Relaxed point defects in SiSeTe (P21/c)

Each is one defect in a periodic cell, named by the atoms that it adds and removes. Nearby atoms may have rearranged, and its site needn't be the most stable one. Unless it was free, the lattice is the bulk crystal's, which may come from another functional.

One Se vacancy (Se15Si16Te16), relaxed in r2SCAN+rVV10:
47
Lattice="-7.951 -7.9772 0.1256 7.951 -7.9772 -0.1256 -6.6117 0 11.7136" pbc="T T T"
Si 6.879 -8.987 -0.066
Se -6.951 -8.949 1.171
Te 1.502 -12.903 1.388
Te 4.835 -8.911 1.431
Te 1.401 -5.283 1.428
Te -2.88 -8.721 1.58
Se -2.592 -12.846 1.815
Se -2.669 -5.008 1.912
Si -0.548 -12.959 2.861
Si -2.587 -10.834 2.92
Si -0.619 -5.072 2.927
Si -2.693 -2.963 2.969
Se -0.608 -3.003 3.922
Se -0.551 -10.947 3.966
Te -4.678 -10.997 4.331
Te -8.214 -7.059 4.365
Te -0.212 -7.03 4.426
Te -4.671 -3.11 4.53
Se 3.635 -7.021 4.69
Se -4.273 -6.971 4.815
Si -4.373 -9.018 5.846
Si -10.199 -6.959 5.924
Si -2.254 -6.978 5.9
Si -4.349 -1.053 5.926
Se -2.35 -9.025 6.923
Se -10.233 -8.966 7.041
Te -1.907 -12.869 7.167
Te -6.41 -8.922 7.322
Te 1.607 -8.918 7.348
Te -1.9 -5.005 7.405
Se -6.002 -4.973 7.712
Se -5.974 -12.917 7.757
Si -3.894 -12.991 8.717
Si -5.953 -10.879 8.811
Si -3.993 -5.133 8.803
Si -6.013 -2.994 8.872
Se -3.869 -10.941 9.763
Se -3.978 -3.126 9.922
Te -3.769 -7.24 10.177
Te -11.519 -7.058 10.255
Se -7.84 -6.807 10.345
Te -8.041 -3.057 10.376
Te -7.838 -10.918 10.47
Se 0.32 -6.967 10.55
Si -5.903 -7.091 11.543
Si -7.577 -8.704 11.632
Si -5.562 -14.91 11.666

One Se vacancy (Se15Si16Te16, charge -2), relaxed in r2SCAN+rVV10:
47
Lattice="-7.951 -7.9772 0.1256 7.951 -7.9772 -0.1256 -6.6117 0 11.7136" pbc="T T T"
Si -0.675 -9.201 0.404
Si 1.267 -7.177 0.465
Se -6.962 -8.947 1.139
Te 1.319 -12.808 1.333
Te 1.421 -4.642 1.287
Te -3.138 -9.014 1.427
Te 4.832 -8.945 1.359
Se -2.779 -13.025 1.907
Se -2.625 -4.963 1.854
Si -0.702 -12.969 2.848
Si -0.51 -4.905 2.8
Si -2.874 -10.944 2.919
Si -2.742 -2.967 2.949
Se -0.803 -10.979 3.957
Se -0.712 -2.944 4.001
Te -0.223 -7.043 4.132
Te -8.205 -7.021 4.39
Te -4.809 -3.03 4.419
Te -4.851 -11.018 4.493
Se -4.315 -6.992 4.712
Se 3.631 -6.991 4.668
Si 3.578 -9.013 5.75
Si -2.234 -6.916 5.677
Si -2.258 -14.916 5.797
Si -4.386 -8.981 5.864
Se -2.294 -8.913 6.813
Se -10.266 -8.96 7.012
Te -1.883 -4.91 7.133
Te -1.88 -12.894 7.235
Te 1.589 -8.961 7.298
Te -6.36 -8.86 7.433
Se -5.96 -12.979 7.72
Se -5.909 -5.059 7.778
Si -3.919 -12.964 8.741
Si -6.098 -10.951 8.822
Si -3.821 -5.119 8.786
Si -5.959 -3.033 8.828
Se -3.987 -10.928 9.78
Se -3.886 -3.024 9.783
Te -8.107 -10.954 10.234
Te -11.454 -6.988 10.316
Te -3.455 -7.046 10.282
Te -8.018 -3.083 10.302
Se 0.329 -6.962 10.508
Se -7.362 -7.125 11.004
Si 0.271 -8.997 11.576
Si -5.571 -14.885 11.657

One Se vacancy (Se15Si16Te16, charge -1, atomic moments summing to 0.5 μB), relaxed in r2SCAN+rVV10:
47
Lattice="-7.951 -7.9772 0.1256 7.951 -7.9772 -0.1256 -6.6117 0 11.7136" pbc="T T T"
Si 6.878 -9.012 -0.087
Si 0.93 -7.214 0.016
Si -0.899 -8.86 0.168
Se -6.952 -8.976 1.157
Te 1.44 -12.887 1.368
Te 4.841 -8.944 1.422
Te 1.416 -5.059 1.362
Te -3.156 -8.866 1.481
Se -2.683 -12.919 1.856
Se -2.663 -5.01 1.906
Si -0.618 -12.931 2.837
Si -2.749 -10.861 2.901
Si -0.57 -5.034 2.865
Si -2.707 -2.986 2.976
Se -0.653 -10.881 3.859
Se -0.632 -3.001 3.946
Te -0.235 -7.067 4.293
Te -8.197 -6.992 4.388
Te -4.738 -11.041 4.455
Te -4.732 -3.076 4.495
Se 3.632 -7.003 4.691
Se -4.302 -6.988 4.803
Si -2.249 -14.914 5.799
Si -2.246 -6.954 5.815
Si -4.376 -9.011 5.883
Si -4.353 -1.043 5.914
Se -2.322 -8.969 6.905
Se -10.23 -8.959 7.015
Te -1.879 -12.874 7.204
Te -1.872 -4.921 7.228
Te 1.607 -8.925 7.341
Te -6.386 -8.89 7.395
Se -5.938 -4.996 7.745
Se -5.969 -12.937 7.761
Si -3.898 -12.958 8.73
Si -6.029 -10.905 8.847
Si -3.878 -5.09 8.772
Si -5.975 -3.003 8.865
Se -3.919 -10.916 9.773
Se -3.913 -3.051 9.852
Te -3.58 -7.115 10.19
Te -11.48 -7.013 10.276
Te -7.958 -10.959 10.407
Te -8.016 -3.096 10.36
Se 0.325 -6.982 10.549
Se -7.657 -6.959 10.551
Si -13.507 -6.948 11.79

One Se vacancy (Se15Si16Te16), relaxed in HSE06:
47
Lattice="-7.951 -7.9772 0.1256 7.951 -7.9772 -0.1256 -6.6117 0 11.7136" pbc="T T T"
Si 6.895 -8.997 -0.078
Se -6.958 -8.93 1.176
Te 1.467 -12.925 1.4
Te 4.872 -8.936 1.413
Te 1.376 -5.322 1.453
Te -2.842 -8.732 1.556
Se -2.583 -12.822 1.807
Se -2.666 -4.987 1.909
Si -0.566 -12.968 2.868
Si -2.572 -10.82 2.907
Si -0.634 -5.082 2.934
Si -2.677 -2.959 2.966
Se -0.61 -3.027 3.931
Se -0.561 -10.967 3.967
Te -4.649 -10.965 4.312
Te -8.235 -7.036 4.391
Te -0.238 -7.012 4.445
Te -4.655 -3.092 4.506
Se 3.634 -7.04 4.684
Se -4.266 -6.981 4.814
Si -2.266 -14.923 5.803
Si -4.355 -9.019 5.84
Si -2.266 -6.974 5.909
Si -4.33 -1.061 5.916
Se -2.353 -9.011 6.931
Se -10.231 -8.943 7.039
Te -1.928 -12.888 7.195
Te -6.378 -8.932 7.309
Te 1.638 -8.93 7.324
Te -1.932 -5.032 7.428
Se -5.971 -12.901 7.747
Se -5.992 -4.957 7.723
Si -3.912 -13.002 8.725
Si -5.941 -10.875 8.797
Si -4.008 -5.147 8.827
Si -5.997 -2.981 8.863
Se -3.877 -10.963 9.762
Se -3.99 -3.147 9.936
Te -3.792 -7.236 10.2
Te -11.539 -7.041 10.273
Te -8.019 -3.04 10.35
Te -7.816 -10.9 10.449
Se -7.849 -6.807 10.352
Se 0.319 -6.981 10.554
Si -5.918 -7.081 11.538
Si -7.567 -8.706 11.61
Si -5.576 -14.904 11.669

One Se vacancy (Se15Si16Te16, charge -1, atomic moments summing to 0.5 μB), relaxed in HSE06:
47
Lattice="-7.951 -7.9772 0.1256 7.951 -7.9772 -0.1256 -6.6117 0 11.7136" pbc="T T T"
Si 6.893 -9.011 -0.099
Si 0.929 -7.203 0.031
Si -0.872 -8.888 0.161
Se -6.959 -8.947 1.162
Te 1.404 -12.905 1.38
Te 4.865 -8.95 1.389
Te 1.403 -5.07 1.383
Te -3.112 -8.881 1.456
Se -2.679 -12.901 1.852
Se -2.66 -4.985 1.895
Si -0.635 -12.945 2.847
Si -2.731 -10.853 2.894
Si -0.585 -5.04 2.865
Si -2.695 -2.971 2.957
Se -0.661 -10.915 3.88
Se -0.644 -3.021 3.947
Te -0.26 -7.041 4.317
Te -4.71 -11.024 4.437
Te -8.23 -6.979 4.409
Te -4.703 -3.056 4.473
Se 3.633 -7.015 4.684
Se -4.302 -7.006 4.801
Si -2.269 -14.905 5.808
Si -2.263 -6.95 5.822
Si -4.361 -9.02 5.876
Si -4.337 -1.046 5.902
Se -2.321 -8.961 6.9
Se -10.235 -8.941 7.018
Te -1.905 -12.896 7.233
Te -1.904 -4.943 7.245
Te 1.632 -8.939 7.309
Te -6.355 -8.904 7.386
Se -5.933 -4.974 7.739
Se -5.959 -12.915 7.75
Si -3.914 -12.975 8.745
Si -6.014 -10.9 8.843
Si -3.897 -5.104 8.785
Si -5.96 -2.988 8.848
Se -3.922 -10.944 9.781
Se -3.921 -3.071 9.853
Te -3.599 -7.1 10.224
Te -11.501 -7.003 10.308
Te -7.985 -3.069 10.337
Te -7.949 -10.942 10.38
Se 0.32 -6.992 10.542
Se -7.654 -6.979 10.577
Si -5.577 -14.913 11.665

One Se vacancy (Se15Si16Te16, charge -2), relaxed in HSE06:
47
Lattice="-7.951 -7.9772 0.1256 7.951 -7.9772 -0.1256 -6.6117 0 11.7136" pbc="T T T"
Si -0.653 -9.237 0.409
Si 1.268 -7.177 0.475
Se -6.966 -8.933 1.145
Te 1.291 -12.828 1.346
Te 4.847 -8.949 1.324
Te 1.399 -4.658 1.29
Te -3.1 -9.038 1.383
Se -2.771 -13.001 1.911
Se -2.621 -4.944 1.851
Si -0.521 -4.918 2.801
Si -0.712 -12.978 2.86
Si -2.853 -10.926 2.91
Si -2.726 -2.95 2.927
Se -0.801 -10.997 3.962
Se -0.724 -2.972 4.004
Te -0.255 -7.014 4.165
Te -8.234 -7.009 4.412
Te -4.769 -3.008 4.402
Te -4.818 -11.014 4.483
Se -4.316 -7.01 4.721
Se 3.634 -7.001 4.665
Si 3.589 -9.015 5.742
Si -2.253 -6.91 5.696
Si -2.275 -14.91 5.806
Si -4.365 -8.995 5.857
Se -2.289 -8.906 6.81
Se -10.273 -8.946 7.014
Te -1.913 -4.919 7.148
Te -1.901 -12.913 7.251
Te 1.608 -8.975 7.273
Te -6.33 -8.889 7.407
Se -5.947 -12.954 7.704
Se -5.906 -5.03 7.76
Si -3.931 -12.975 8.746
Si -6.093 -10.945 8.817
Si -3.841 -5.124 8.787
Si -5.948 -3.019 8.814
Se -4.001 -10.956 9.791
Se -3.897 -3.044 9.785
Te -8.104 -10.908 10.212
Te -11.487 -6.972 10.342
Te -3.471 -7.003 10.316
Te -7.987 -3.058 10.289
Se 0.327 -6.978 10.508
Se -7.358 -7.169 11.025
Si 0.285 -9 11.575
Si -5.591 -14.882 11.667
